Relaxed structures from a DFT study of the reaction O-AlMeCl* + H2O → O-AlCl(OH)* + CH4 (co-reactant's ligand exchange; following O-H* + AlMe2Cl → O-AlMeCl* + CH4; the grafted Al is bonded to one O and one OH of the surface) on α-cristobalite SiO2(101) with 4.9 single silanols per nm²

They can include metastable forms and reference structures, such as a clean host or a free molecule. Learned potentials proposed many of the starting structures, and made any amorphous part.

A slab (AlCClH20O65Si32), relaxed in r2SCAN+rVV10 with the first 40 atoms held:
120
Lattice="12.8567 0 0 -2.0524 12.6918 0 0 0 25" pbc="T T F"
H 7.08 2.814 6
H 3.353 5.987 6
H -0.375 9.16 6
H 8.755 12.333 6
H 1.73 0.184 6.474
H 10.859 3.357 6.474
H 7.132 6.53 6.474
H 3.405 9.703 6.474
O 5.86 1.102 7.332
O 2.133 4.275 7.332
O 11.262 7.448 7.332
O 7.535 10.621 7.332
Si 6.589 2.542 7.355
Si 2.862 5.715 7.355
Si -0.866 8.888 7.355
Si 8.264 12.061 7.355
Si 2.254 0.294 7.843
O 9.266 0.518 7.774
Si 11.383 3.467 7.843
O 5.539 3.691 7.774
Si 7.656 6.64 7.843
O 1.812 6.864 7.774
Si 3.929 9.813 7.843
O 10.942 10.037 7.774
O 0 2.816 7.898
O 9.129 5.989 7.898
O 5.402 9.162 7.898
O 1.675 12.335 7.898
Si 5.232 0.017 8.345
O 2.383 1.84 8.29
Si 1.505 3.19 8.345
O 11.512 5.013 8.29
Si 10.634 6.363 8.345
O 7.785 8.186 8.29
Si 6.907 9.536 8.345
O 4.058 11.358 8.29
O 7.806 2.577 8.414
O 4.078 5.75 8.414
O 0.351 8.923 8.414
O 9.48 12.096 8.414
Si 9.105 1.72 8.848
Si 5.381 4.896 8.847
O 10.41 2.672 8.866
O 6.682 5.852 8.863
Si 1.649 8.064 8.857
O 2.952 9.02 8.863
Si 10.773 11.236 8.85
O -0.775 12.188 8.867
O 5.238 0.629 9.841
O 1.545 3.791 9.845
O 10.681 7.014 9.817
O 6.928 10.191 9.82
O 8.896 1.149 10.344
O 5.219 4.328 10.349
O 10.509 10.661 10.334
O 1.469 7.478 10.352
O 9.303 5.277 11.202
O 5.501 8.497 11.209
Si 4.609 0.385 11.308
O 0.137 2.107 11.292
Si 0.911 3.528 11.303
Si 10.037 6.719 11.259
Si 6.292 9.906 11.269
O 1.779 11.666 11.329
O -0.118 4.725 11.643
O 8.976 7.88 11.616
O 3.616 1.607 11.676
O 5.267 11.091 11.67
Si 11.069 10.786 11.846
Si 9.441 1.324 11.857
Si 5.741 4.549 11.866
Si 1.96 7.676 11.886
O -0.318 10.139 11.909
O 10.901 0.664 12.013
O 7.21 3.924 12.095
O 3.442 7.067 12.101
O 9.579 2.878 12.273
O 5.849 6.111 12.258
O 2.062 9.231 12.286
O -1.653 12.335 12.299
O 5.811 0.431 12.402
Si 12.435 1.03 12.368
O 2.07 3.553 12.438
Si 8.761 4.267 12.354
O 11.202 6.749 12.379
Si 4.979 7.468 12.355
O 7.466 9.906 12.378
Si 1.168 10.581 12.386
O 8.406 0.553 12.834
Si 3.442 2.772 12.786
O 4.7 3.774 12.821
Si -0.345 5.878 12.76
O 0.936 6.857 12.839
Si 8.765 9.017 12.752
O 10.058 9.985 12.829
Si 5.078 12.264 12.759
O -0.24 1.722 13.831
O 8.975 4.975 13.807
O 5.177 8.182 13.81
O 1.18 11.18 13.848
H 9.877 4.94 14.157
O -0.719 5.185 14.188
H 6.074 8.147 14.169
O 8.398 8.309 14.171
O 4.805 11.632 14.25
O 3.394 2.15 14.295
H 8.725 7.413 14.311
H 4.859 10.671 14.332
H -0.307 4.338 14.389
H 0.046 1.147 14.554
H 2.565 1.776 14.639
H 4.475 0.973 15.024
H 3.498 12.468 15.092
O 4.727 0.141 15.497
Al 1.27 11.583 15.511
Cl 1.633 0.198 16.011
H 2.625 9.709 16.584
H 0.909 9.419 16.797
C 1.672 10.202 16.8
H 1.731 10.592 17.818

A slab (AlCClH20O65Si32), relaxed in r2SCAN+rVV10 with the first 40 atoms held:
120
Lattice="12.8567 0 0 -2.0524 12.6918 0 0 0 25" pbc="T T F"
H 7.08 2.814 6
H 3.353 5.987 6
H -0.375 9.16 6
H 8.755 12.333 6
H 1.73 0.184 6.474
H 10.859 3.357 6.474
H 7.132 6.53 6.474
H 3.405 9.703 6.474
O 5.86 1.102 7.332
O 2.133 4.275 7.332
O 11.262 7.448 7.332
O 7.535 10.621 7.332
Si 6.589 2.542 7.355
Si 2.862 5.715 7.355
Si -0.866 8.888 7.355
Si 8.264 12.061 7.355
Si 2.254 0.294 7.843
O 9.266 0.518 7.774
Si 11.383 3.467 7.843
O 5.539 3.691 7.774
Si 7.656 6.64 7.843
O 1.812 6.864 7.774
Si 3.929 9.813 7.843
O 10.942 10.037 7.774
O 0 2.816 7.898
O 9.129 5.989 7.898
O 5.402 9.162 7.898
O 1.675 12.335 7.898
Si 5.232 0.017 8.345
O 2.383 1.84 8.29
Si 1.505 3.19 8.345
O 11.512 5.013 8.29
Si 10.634 6.363 8.345
O 7.785 8.186 8.29
Si 6.907 9.536 8.345
O 4.058 11.358 8.29
O 7.806 2.577 8.414
O 4.078 5.75 8.414
O 0.351 8.923 8.414
O 9.48 12.096 8.414
Si 9.111 1.723 8.845
Si 1.647 8.063 8.85
O 10.409 2.681 8.863
Si 5.378 4.891 8.854
O 6.678 5.85 8.864
O 2.954 9.015 8.866
Si 10.776 11.236 8.851
O -0.774 12.187 8.866
O 5.246 0.631 9.84
O 1.55 3.841 9.817
O 10.689 7.019 9.814
O 6.888 10.159 9.842
O 8.961 1.149 10.345
O 1.432 7.467 10.335
O 10.528 10.663 10.339
O 5.204 4.31 10.353
O 0.212 2.091 11.223
O 9.223 5.341 11.18
Si 10.024 6.746 11.249
Si 4.633 0.378 11.313
Si 0.924 3.544 11.268
Si 6.313 9.922 11.33
O 1.845 11.634 11.332
O 5.515 8.512 11.358
O -0.146 4.701 11.626
O 9.006 7.942 11.602
O 3.607 1.568 11.683
Si -1.747 10.805 11.844
O 5.316 11.121 11.764
Si 9.505 1.395 11.851
Si 5.714 4.49 11.88
Si 1.936 7.633 11.861
O -0.279 10.151 11.904
O 3.415 7 12.033
O 10.962 0.757 12.09
O 7.198 3.891 12.092
O 9.624 2.962 12.214
Si 8.736 4.304 12.33
O 5.82 6.058 12.273
O 2.079 9.18 12.29
O -1.601 12.357 12.27
O 5.841 0.457 12.396
Si 12.52 1.069 12.364
O 2.095 3.604 12.378
O 11.182 6.724 12.378
Si 4.933 7.397 12.377
O 7.519 9.946 12.401
Si 1.216 10.559 12.382
O 8.448 0.661 12.822
Si 3.393 2.73 12.795
O 4.694 3.695 12.847
Si -0.369 5.846 12.75
O 0.916 6.828 12.827
Si 8.814 9.051 12.768
O 10.109 10.015 12.845
Si 5.137 12.356 12.786
O -0.118 1.761 13.823
O 8.944 5.004 13.789
O 4.974 7.982 13.911
O 1.267 11.133 13.859
H 0.783 1.719 14.178
O 2.997 2.118 14.241
H 9.84 4.948 14.15
O -0.731 5.152 14.178
O 8.467 8.318 14.176
H 8.767 7.408 14.283
H 5.851 8.083 14.302
O 4.98 11.759 14.307
H -0.358 4.281 14.353
H 3.572 1.494 14.708
H 3.664 9.016 14.819
H 4.161 10.508 14.803
H 4.584 12.372 14.952
O 3.473 9.894 15.2
Al 1.837 10.771 15.447
H 0.553 8.728 16.237
Cl 2.625 12.688 16.183
C 0.717 9.737 16.631
H -0.27 10.193 16.741
H 1.139 9.629 17.632

A slab (AlCClH20O65Si32), relaxed in r2SCAN+rVV10 with the first 40 atoms held:
120
Lattice="12.8567 0 0 -2.0524 12.6918 0 0 0 25" pbc="T T F"
H 7.08 2.814 6
H 3.353 5.987 6
H -0.375 9.16 6
H 8.755 12.333 6
H 1.73 0.184 6.474
H 10.859 3.357 6.474
H 7.132 6.53 6.474
H 3.405 9.703 6.474
O 5.86 1.102 7.332
O 2.133 4.275 7.332
O 11.262 7.448 7.332
O 7.535 10.621 7.332
Si 6.589 2.542 7.355
Si 2.862 5.715 7.355
Si -0.866 8.888 7.355
Si 8.264 12.061 7.355
Si 2.254 0.294 7.843
O 9.266 0.518 7.774
Si 11.383 3.467 7.843
O 5.539 3.691 7.774
Si 7.656 6.64 7.843
O 1.812 6.864 7.774
Si 3.929 9.813 7.843
O 10.942 10.037 7.774
O 0 2.816 7.898
O 9.129 5.989 7.898
O 5.402 9.162 7.898
O 1.675 12.335 7.898
Si 5.232 0.017 8.345
O 2.383 1.84 8.29
Si 1.505 3.19 8.345
O 11.512 5.013 8.29
Si 10.634 6.363 8.345
O 7.785 8.186 8.29
Si 6.907 9.536 8.345
O 4.058 11.358 8.29
O 7.806 2.577 8.414
O 4.078 5.75 8.414
O 0.351 8.923 8.414
O 9.48 12.096 8.414
Si 9.106 1.72 8.844
Si 5.38 4.895 8.848
Si 10.777 11.237 8.847
O 10.409 2.673 8.866
O 6.681 5.851 8.864
Si 1.645 8.064 8.851
O 2.953 9.015 8.865
O -0.775 12.191 8.866
O 5.253 0.627 9.844
O 1.564 3.809 9.835
O 10.665 7.014 9.82
O 6.923 10.163 9.838
O 8.914 1.13 10.334
O 5.214 4.317 10.345
O 1.414 7.477 10.336
O 10.546 10.653 10.33
O 9.333 5.283 11.244
Si 4.649 0.339 11.313
O 0.189 2.096 11.258
Si 0.947 3.523 11.294
Si 10.065 6.725 11.287
O 5.541 8.472 11.282
Si 6.343 9.875 11.314
O 1.87 11.595 11.312
O 3.627 1.526 11.715
O -0.095 4.694 11.661
O 9.016 7.884 11.683
O 5.322 11.06 11.742
Si 9.508 1.314 11.827
Si 1.979 7.615 11.845
Si -1.712 10.785 11.826
Si 5.77 4.498 11.855
O 3.455 6.964 11.924
O -0.248 10.118 11.884
O 10.965 0.644 11.966
O 7.242 3.865 12.027
O 9.639 2.867 12.232
Si 12.497 1.015 12.331
O 5.867 6.053 12.281
Si 4.959 7.384 12.336
O 2.128 9.159 12.297
O -1.561 12.34 12.258
O 5.852 0.392 12.409
O 2.12 3.536 12.414
Si 8.78 4.234 12.35
O 11.262 6.747 12.37
O 7.529 9.885 12.406
Si 1.244 10.523 12.374
O 8.491 0.543 12.827
Si 3.469 2.73 12.787
O 4.753 3.694 12.815
Si -0.312 5.854 12.773
O 0.991 6.808 12.841
Si 8.859 9.042 12.811
O 10.138 10.026 12.83
Si 5.144 12.281 12.777
O -0.194 1.7 13.8
O 8.893 4.867 13.837
O 1.274 11.131 13.832
O 5.07 7.963 13.852
H 4.482 8.684 14.093
H 9.778 5.019 14.191
O -0.681 5.175 14.205
O 3.379 2.149 14.313
O 8.73 8.442 14.304
O 4.868 11.75 14.315
H -0.322 4.3 14.381
H 0.084 1.116 14.52
H 8.08 7.751 14.456
H 2.54 1.776 14.627
H 5.644 11.528 14.837
H 4.421 1.01 15.045
H 3.506 12.563 15.101
O 4.711 0.177 15.501
Al 1.316 11.553 15.492
Cl 1.626 0.102 15.967
H 1.121 9.311 16.675
H 2.793 9.844 16.681
C 1.76 10.191 16.788
H 1.646 10.542 17.817

A slab (AlCClH20O65Si32), relaxed in r2SCAN+rVV10 with the first 40 atoms held:
120
Lattice="12.8567 0 0 -2.0524 12.6918 0 0 0 25" pbc="T T F"
H 7.08 2.814 6
H 3.353 5.987 6
H -0.375 9.16 6
H 8.755 12.333 6
H 1.73 0.184 6.474
H 10.859 3.357 6.474
H 7.132 6.53 6.474
H 3.405 9.703 6.474
O 5.86 1.102 7.332
O 2.133 4.275 7.332
O 11.262 7.448 7.332
O 7.535 10.621 7.332
Si 6.589 2.542 7.355
Si 2.862 5.715 7.355
Si -0.866 8.888 7.355
Si 8.264 12.061 7.355
Si 2.254 0.294 7.843
O 9.266 0.518 7.774
Si 11.383 3.467 7.843
O 5.539 3.691 7.774
Si 7.656 6.64 7.843
O 1.812 6.864 7.774
Si 3.929 9.813 7.843
O 10.942 10.037 7.774
O 0 2.816 7.898
O 9.129 5.989 7.898
O 5.402 9.162 7.898
O 1.675 12.335 7.898
Si 5.232 0.017 8.345
O 2.383 1.84 8.29
Si 1.505 3.19 8.345
O 11.512 5.013 8.29
Si 10.634 6.363 8.345
O 7.785 8.186 8.29
Si 6.907 9.536 8.345
O 4.058 11.358 8.29
O 7.806 2.577 8.414
O 4.078 5.75 8.414
O 0.351 8.923 8.414
O 9.48 12.096 8.414
Si 9.111 1.723 8.844
Si 1.647 8.064 8.849
O 10.408 2.681 8.863
Si 5.378 4.891 8.854
O 6.678 5.851 8.863
O 2.954 9.016 8.867
Si 10.776 11.236 8.851
O -0.774 12.187 8.866
O 5.247 0.63 9.841
O 1.549 3.841 9.818
O 10.683 7.02 9.815
O 6.889 10.162 9.84
O 8.962 1.141 10.342
O 1.432 7.469 10.335
O 10.528 10.659 10.336
O 5.207 4.308 10.353
O 0.206 2.1 11.228
O 9.222 5.35 11.194
Si 4.637 0.38 11.315
Si 0.924 3.549 11.271
Si 10.025 6.753 11.256
Si 6.318 9.929 11.328
O 1.846 11.638 11.337
O 5.527 8.515 11.364
O -0.14 4.711 11.63
O 9.011 7.951 11.616
O 3.611 1.572 11.683
Si 9.51 1.392 11.845
Si -1.741 10.807 11.838
O 5.316 11.125 11.758
Si 5.72 4.49 11.88
Si 1.944 7.638 11.858
O -0.274 10.148 11.897
O 3.423 7.004 12.025
O 10.964 0.749 12.087
O 7.201 3.888 12.093
O 9.632 2.96 12.196
Si 8.741 4.298 12.333
O 5.827 6.058 12.27
O 2.088 9.184 12.286
O -1.589 12.361 12.253
O 5.843 0.457 12.4
Si 12.522 1.067 12.362
O 2.096 3.604 12.381
O 11.188 6.733 12.379
Si 4.94 7.397 12.376
O 7.526 9.965 12.395
Si 1.217 10.558 12.382
O 8.45 0.665 12.82
Si 3.397 2.733 12.796
O 4.697 3.699 12.848
Si -0.362 5.857 12.753
O 0.925 6.836 12.829
Si 8.817 9.069 12.772
O 10.116 10.028 12.847
Si 5.142 12.357 12.783
O -0.118 1.744 13.826
O 8.95 4.973 13.802
O 4.974 7.978 13.912
O 1.259 11.126 13.862
H 0.782 1.699 14.182
O 3.004 2.119 14.242
H 9.849 4.926 14.156
O -0.727 5.172 14.184
O 8.453 8.359 14.188
H 8.797 7.473 14.343
H 5.85 8.082 14.305
O 4.997 11.75 14.302
H -0.319 4.325 14.39
H 3.582 1.498 14.709
H 3.663 9.019 14.81
H 4.163 10.51 14.793
H 4.631 12.367 14.959
O 3.475 9.897 15.191
Al 1.841 10.773 15.448
H 0.555 8.735 16.246
Cl 2.633 12.69 16.176
C 0.739 9.737 16.647
H -0.24 10.201 16.792
H 1.189 9.614 17.634

A slab (AlClH16O65Si32), relaxed in r2SCAN+rVV10 with the first 40 atoms held:
115
Lattice="12.8567 0 0 -2.0524 12.6918 0 0 0 25" pbc="T T F"
H 7.08 2.814 6
H 3.353 5.987 6
H -0.375 9.16 6
H 8.755 12.333 6
H 1.73 0.184 6.474
H 10.859 3.357 6.474
H 7.132 6.53 6.474
H 3.405 9.703 6.474
O 5.86 1.102 7.332
O 2.133 4.275 7.332
O 11.262 7.448 7.332
O 7.535 10.621 7.332
Si 6.589 2.542 7.355
Si 2.862 5.715 7.355
Si -0.866 8.888 7.355
Si 8.264 12.061 7.355
Si 2.254 0.294 7.843
O 9.266 0.518 7.774
Si 11.383 3.467 7.843
O 5.539 3.691 7.774
Si 7.656 6.64 7.843
O 1.812 6.864 7.774
Si 3.929 9.813 7.843
O 10.942 10.037 7.774
O 0 2.816 7.898
O 9.129 5.989 7.898
O 5.402 9.162 7.898
O 1.675 12.335 7.898
Si 5.232 0.017 8.345
O 2.383 1.84 8.29
Si 1.505 3.19 8.345
O 11.512 5.013 8.29
Si 10.634 6.363 8.345
O 7.785 8.186 8.29
Si 6.907 9.536 8.345
O 4.058 11.358 8.29
O 7.806 2.577 8.414
O 4.078 5.75 8.414
O 0.351 8.923 8.414
O 9.48 12.096 8.414
Si 1.645 8.061 8.846
Si 9.106 1.72 8.853
O 10.408 2.674 8.866
Si 5.377 4.896 8.86
O 6.683 5.845 8.862
O 2.951 9.016 8.866
Si 10.783 11.238 8.853
O -0.776 12.199 8.861
O 5.239 0.665 9.827
O 1.533 3.835 9.821
O 10.635 7.003 9.826
O 6.963 10.153 9.833
O 1.403 7.443 10.315
O 8.919 1.147 10.358
O 5.18 4.374 10.378
O 10.621 10.662 10.35
O 0.055 2.184 11.223
O 5.497 8.469 11.23
O 1.716 11.692 11.213
Si 4.548 0.413 11.261
Si 0.851 3.594 11.257
O 9.206 5.343 11.269
Si 9.981 6.768 11.28
Si 6.298 9.871 11.268
O -0.163 4.803 11.586
O 8.967 7.976 11.629
O 5.265 11.094 11.559
O 3.571 1.628 11.653
Si 1.906 7.662 11.834
Si 9.404 1.36 11.891
Si 5.643 4.57 11.922
Si -1.762 10.89 11.885
O 3.374 7.023 12.026
O 7.114 3.949 12.14
O 10.872 0.761 12.151
O 2.063 9.232 12.153
O -0.303 10.267 12.166
O -1.644 12.463 12.232
O 9.469 2.916 12.291
O 5.744 0.392 12.374
Si 12.427 1.139 12.371
O 2.002 3.601 12.392
Si 8.66 4.313 12.402
O 5.744 6.121 12.375
O 11.154 6.788 12.389
Si 4.879 7.489 12.377
O 7.417 9.909 12.431
Si 1.261 10.623 12.363
Si 5.033 12.255 12.636
Si -0.394 5.913 12.747
O 8.352 0.525 12.825
Si 3.327 2.766 12.79
O 0.88 6.91 12.833
Si 8.788 9.1 12.793
O 10.011 10.151 12.822
O 4.603 3.755 12.855
O -0.194 1.824 13.83
O 5.021 8.308 13.766
O 1.675 11.236 13.777
O 8.841 4.981 13.871
O 4.658 11.429 14.071
H 0.704 1.762 14.186
O 2.95 2.114 14.222
H 9.744 5.073 14.202
O -0.733 5.182 14.158
H 5.192 10.629 14.231
H -0.389 4.293 14.298
O 8.704 8.44 14.261
H 8.254 7.596 14.359
H 4.301 8.497 14.401
H 3.567 1.558 14.718
Al 2.959 11.189 14.909
O 3.383 9.625 15.504
Cl 4.837 0.164 16.212
H 2.993 9.228 16.281

A slab (AlClH16O65Si32), relaxed in r2SCAN+rVV10 with the first 40 atoms held:
115
Lattice="12.8567 0 0 -2.0524 12.6918 0 0 0 25" pbc="T T F"
H 7.08 2.814 6
H 3.353 5.987 6
H -0.375 9.16 6
H 8.755 12.333 6
H 1.73 0.184 6.474
H 10.859 3.357 6.474
H 7.132 6.53 6.474
H 3.405 9.703 6.474
O 5.86 1.102 7.332
O 2.133 4.275 7.332
O 11.262 7.448 7.332
O 7.535 10.621 7.332
Si 6.589 2.542 7.355
Si 2.862 5.715 7.355
Si -0.866 8.888 7.355
Si 8.264 12.061 7.355
Si 2.254 0.294 7.843
O 9.266 0.518 7.774
Si 11.383 3.467 7.843
O 5.539 3.691 7.774
Si 7.656 6.64 7.843
O 1.812 6.864 7.774
Si 3.929 9.813 7.843
O 10.942 10.037 7.774
O 0 2.816 7.898
O 9.129 5.989 7.898
O 5.402 9.162 7.898
O 1.675 12.335 7.898
Si 5.232 0.017 8.345
O 2.383 1.84 8.29
Si 1.505 3.19 8.345
O 11.512 5.013 8.29
Si 10.634 6.363 8.345
O 7.785 8.186 8.29
Si 6.907 9.536 8.345
O 4.058 11.358 8.29
O 7.806 2.577 8.414
O 4.078 5.75 8.414
O 0.351 8.923 8.414
O 9.48 12.096 8.414
Si 1.645 8.061 8.845
Si 10.783 11.239 8.849
Si 9.105 1.718 8.854
O 10.406 2.673 8.866
Si 5.377 4.896 8.863
O 6.684 5.845 8.862
O 2.952 9.015 8.866
O -0.776 12.199 8.861
O 5.242 0.667 9.825
O 1.531 3.837 9.821
O 10.62 6.988 9.835
O 6.983 10.163 9.825
O 1.401 7.446 10.315
O 10.624 10.659 10.346
O 8.918 1.123 10.35
O 5.177 4.389 10.386
O 0.03 2.21 11.223
O 5.54 8.459 11.212
O 1.715 11.705 11.216
Si 4.556 0.42 11.262
Si 0.848 3.607 11.259
O 9.219 5.357 11.348
Si 9.992 6.779 11.307
Si 6.314 9.876 11.254
O 5.26 11.082 11.531
O -0.152 4.826 11.594
O 3.585 1.639 11.653
O 8.99 8.001 11.651
Si 1.921 7.675 11.826
Si 9.399 1.337 11.884
Si 5.644 4.578 11.932
Si -1.745 10.912 11.871
O 3.392 7.038 12
O 10.874 0.744 12.146
O 7.109 3.943 12.133
O 2.077 9.246 12.14
O -0.296 10.273 12.163
O -1.621 12.488 12.198
O 9.458 2.894 12.264
O 5.753 0.386 12.374
Si 12.423 1.146 12.36
O 1.997 3.596 12.394
Si 8.653 4.29 12.437
O 5.74 6.127 12.399
O 11.184 6.823 12.398
Si 4.895 7.503 12.36
O 7.427 9.934 12.422
Si 1.268 10.63 12.362
Si 5.032 12.228 12.627
O 8.356 0.491 12.822
Si 3.33 2.772 12.791
Si -0.371 5.938 12.755
O 0.908 6.929 12.84
Si 8.802 9.139 12.789
O 10.025 10.197 12.827
O 4.597 3.768 12.862
O 4.983 8.408 13.711
O -0.199 1.807 13.83
O 1.669 11.23 13.785
O 8.802 4.854 13.94
O 4.653 11.347 14.029
H 5.082 10.465 14.059
H 0.705 1.761 14.173
O 2.954 2.112 14.222
H 9.671 5.128 14.25
O -0.693 5.219 14.176
O 8.668 8.42 14.229
H -0.38 4.318 14.307
H 4.296 8.449 14.403
H 3.58 1.561 14.713
Al 2.969 11.175 14.903
H 9.04 8.854 14.997
O 3.344 9.616 15.539
Cl 4.902 0.188 16.167
H 2.927 9.249 16.317

A slab (AlClH16O65Si32), relaxed in r2SCAN+rVV10 with the first 40 atoms held:
115
Lattice="12.8567 0 0 -2.0524 12.6918 0 0 0 25" pbc="T T F"
H 7.08 2.814 6
H 3.353 5.987 6
H -0.375 9.16 6
H 8.755 12.333 6
H 1.73 0.184 6.474
H 10.859 3.357 6.474
H 7.132 6.53 6.474
H 3.405 9.703 6.474
O 5.86 1.102 7.332
O 2.133 4.275 7.332
O 11.262 7.448 7.332
O 7.535 10.621 7.332
Si 6.589 2.542 7.355
Si 2.862 5.715 7.355
Si -0.866 8.888 7.355
Si 8.264 12.061 7.355
Si 2.254 0.294 7.843
O 9.266 0.518 7.774
Si 11.383 3.467 7.843
O 5.539 3.691 7.774
Si 7.656 6.64 7.843
O 1.812 6.864 7.774
Si 3.929 9.813 7.843
O 10.942 10.037 7.774
O 0 2.816 7.898
O 9.129 5.989 7.898
O 5.402 9.162 7.898
O 1.675 12.335 7.898
Si 5.232 0.017 8.345
O 2.383 1.84 8.29
Si 1.505 3.19 8.345
O 11.512 5.013 8.29
Si 10.634 6.363 8.345
O 7.785 8.186 8.29
Si 6.907 9.536 8.345
O 4.058 11.358 8.29
O 7.806 2.577 8.414
O 4.078 5.75 8.414
O 0.351 8.923 8.414
O 9.48 12.096 8.414
Si 1.649 8.063 8.85
Si 9.106 1.72 8.855
O 10.407 2.675 8.866
Si 5.377 4.894 8.856
O 6.68 5.848 8.863
O 2.952 9.02 8.863
Si 10.783 11.237 8.858
O -0.777 12.198 8.862
O 5.216 0.664 9.826
O 1.513 3.846 9.814
O 10.647 7.006 9.823
O 6.943 10.184 9.82
O 1.45 7.461 10.334
O 8.92 1.153 10.362
O 5.192 4.338 10.362
O 10.619 10.66 10.358
O 0.049 2.2 11.242
O 5.447 8.532 11.209
Si 6.256 9.931 11.248
Si 4.524 0.456 11.269
Si 0.828 3.621 11.251
O 9.184 5.361 11.251
Si 9.97 6.779 11.264
O 1.68 11.742 11.273
O 3.557 1.69 11.633
O -0.194 4.831 11.568
O 8.954 7.994 11.586
O 5.233 11.15 11.56
Si 9.393 1.374 11.899
Si 5.651 4.565 11.901
Si 1.916 7.707 11.865
Si 11.072 10.887 11.903
O 3.391 7.101 12.123
O 10.86 0.778 12.172
O 7.119 3.953 12.164
O 2.04 9.278 12.185
O -0.324 10.283 12.211
O -1.682 12.46 12.245
O 9.477 2.935 12.281
O 5.778 6.134 12.27
O 5.728 0.461 12.37
Si 12.416 1.153 12.389
O 1.989 3.674 12.37
Si 8.666 4.328 12.396
O 11.126 6.81 12.396
Si 4.929 7.502 12.359
O 7.391 9.961 12.397
Si 1.236 10.666 12.423
Si -0.408 5.94 12.734
Si 8.728 9.107 12.745
Si 4.999 12.3 12.655
O 8.333 0.557 12.834
Si 3.304 2.823 12.776
O 0.866 6.934 12.825
O 9.986 10.116 12.828
O 4.59 3.803 12.851
O -0.189 1.832 13.845
O 5.139 8.237 13.802
O 1.631 11.263 13.846
O 8.907 5.015 13.853
O -0.754 5.206 14.145
O 4.592 11.489 14.076
H 0.719 1.793 14.181
O 2.89 2.176 14.196
H 9.811 4.964 14.195
H 6.008 8.129 14.213
O 8.384 8.381 14.159
H -0.344 4.354 14.326
H 8.766 7.513 14.327
H 5.026 10.635 14.255
H 3.528 1.673 14.733
Al 2.898 11.403 15.002
H 2.939 9.206 15.916
Cl 4.918 0.607 15.98
O 3.305 10.085 15.983

A slab (AlClH16O65Si32), relaxed in r2SCAN+rVV10 with the first 40 atoms held:
115
Lattice="12.8567 0 0 -2.0524 12.6918 0 0 0 25" pbc="T T F"
H 7.08 2.814 6
H 3.353 5.987 6
H -0.375 9.16 6
H 8.755 12.333 6
H 1.73 0.184 6.474
H 10.859 3.357 6.474
H 7.132 6.53 6.474
H 3.405 9.703 6.474
O 5.86 1.102 7.332
O 2.133 4.275 7.332
O 11.262 7.448 7.332
O 7.535 10.621 7.332
Si 6.589 2.542 7.355
Si 2.862 5.715 7.355
Si -0.866 8.888 7.355
Si 8.264 12.061 7.355
Si 2.254 0.294 7.843
O 9.266 0.518 7.774
Si 11.383 3.467 7.843
O 5.539 3.691 7.774
Si 7.656 6.64 7.843
O 1.812 6.864 7.774
Si 3.929 9.813 7.843
O 10.942 10.037 7.774
O 0 2.816 7.898
O 9.129 5.989 7.898
O 5.402 9.162 7.898
O 1.675 12.335 7.898
Si 5.232 0.017 8.345
O 2.383 1.84 8.29
Si 1.505 3.19 8.345
O 11.512 5.013 8.29
Si 10.634 6.363 8.345
O 7.785 8.186 8.29
Si 6.907 9.536 8.345
O 4.058 11.358 8.29
O 7.806 2.577 8.414
O 4.078 5.75 8.414
O 0.351 8.923 8.414
O 9.48 12.096 8.414
Si 1.65 8.063 8.85
Si 9.107 1.719 8.854
O 10.407 2.675 8.866
Si 5.378 4.894 8.856
O 6.68 5.849 8.862
O 2.952 9.021 8.863
Si 10.782 11.236 8.855
O -0.777 12.197 8.862
O 5.22 0.674 9.82
O 1.514 3.837 9.819
O 10.643 7.005 9.824
O 6.934 10.191 9.819
O 1.457 7.458 10.333
O 8.926 1.141 10.359
O 5.199 4.341 10.364
O 10.614 10.65 10.351
O 5.453 8.531 11.207
Si 6.255 9.932 11.249
Si 4.514 0.47 11.255
O 0.032 2.216 11.258
Si 0.831 3.627 11.261
O 9.177 5.371 11.263
Si 9.968 6.785 11.268
O 1.673 11.754 11.253
O 3.552 1.706 11.616
O -0.18 4.85 11.572
O 8.958 8.005 11.591
O 5.224 11.142 11.58
Si 9.397 1.371 11.895
Si 5.65 4.568 11.906
Si 1.923 7.718 11.862
Si 11.077 10.888 11.89
O 3.395 7.11 12.129
O 10.859 0.774 12.189
O 7.117 3.954 12.177
O 2.053 9.293 12.157
O -0.321 10.279 12.193
O -1.674 12.464 12.213
O 9.477 2.935 12.261
O 5.779 6.138 12.276
O 5.719 0.47 12.357
Si 12.419 1.149 12.394
O 1.983 3.665 12.39
Si 8.667 4.325 12.4
O 11.124 6.816 12.399
Si 4.934 7.507 12.364
O 7.395 9.973 12.393
Si 1.237 10.67 12.399
Si 4.989 12.314 12.649
Si -0.401 5.959 12.736
Si 8.733 9.124 12.745
O 8.326 0.564 12.832
Si 3.305 2.816 12.788
O 4.586 3.809 12.85
O 0.867 6.958 12.825
O 9.993 10.129 12.827
O 5.156 8.255 13.799
O 1.623 11.269 13.823
O -0.171 1.79 13.863
O 8.92 4.982 13.867
O 4.557 11.535 14.093
H 0.747 1.765 14.175
O 2.941 2.142 14.2
H 9.833 4.953 14.185
O -0.752 5.234 14.15
H 6.026 8.139 14.204
O 8.38 8.415 14.166
H 4.971 10.672 14.269
H -0.271 4.434 14.385
H 8.83 7.595 14.393
H 3.612 1.591 14.684
Al 2.837 11.658 14.962
O 4.737 0.626 15.399
H 5.119 0.975 16.203
Cl 3.19 10.265 16.506
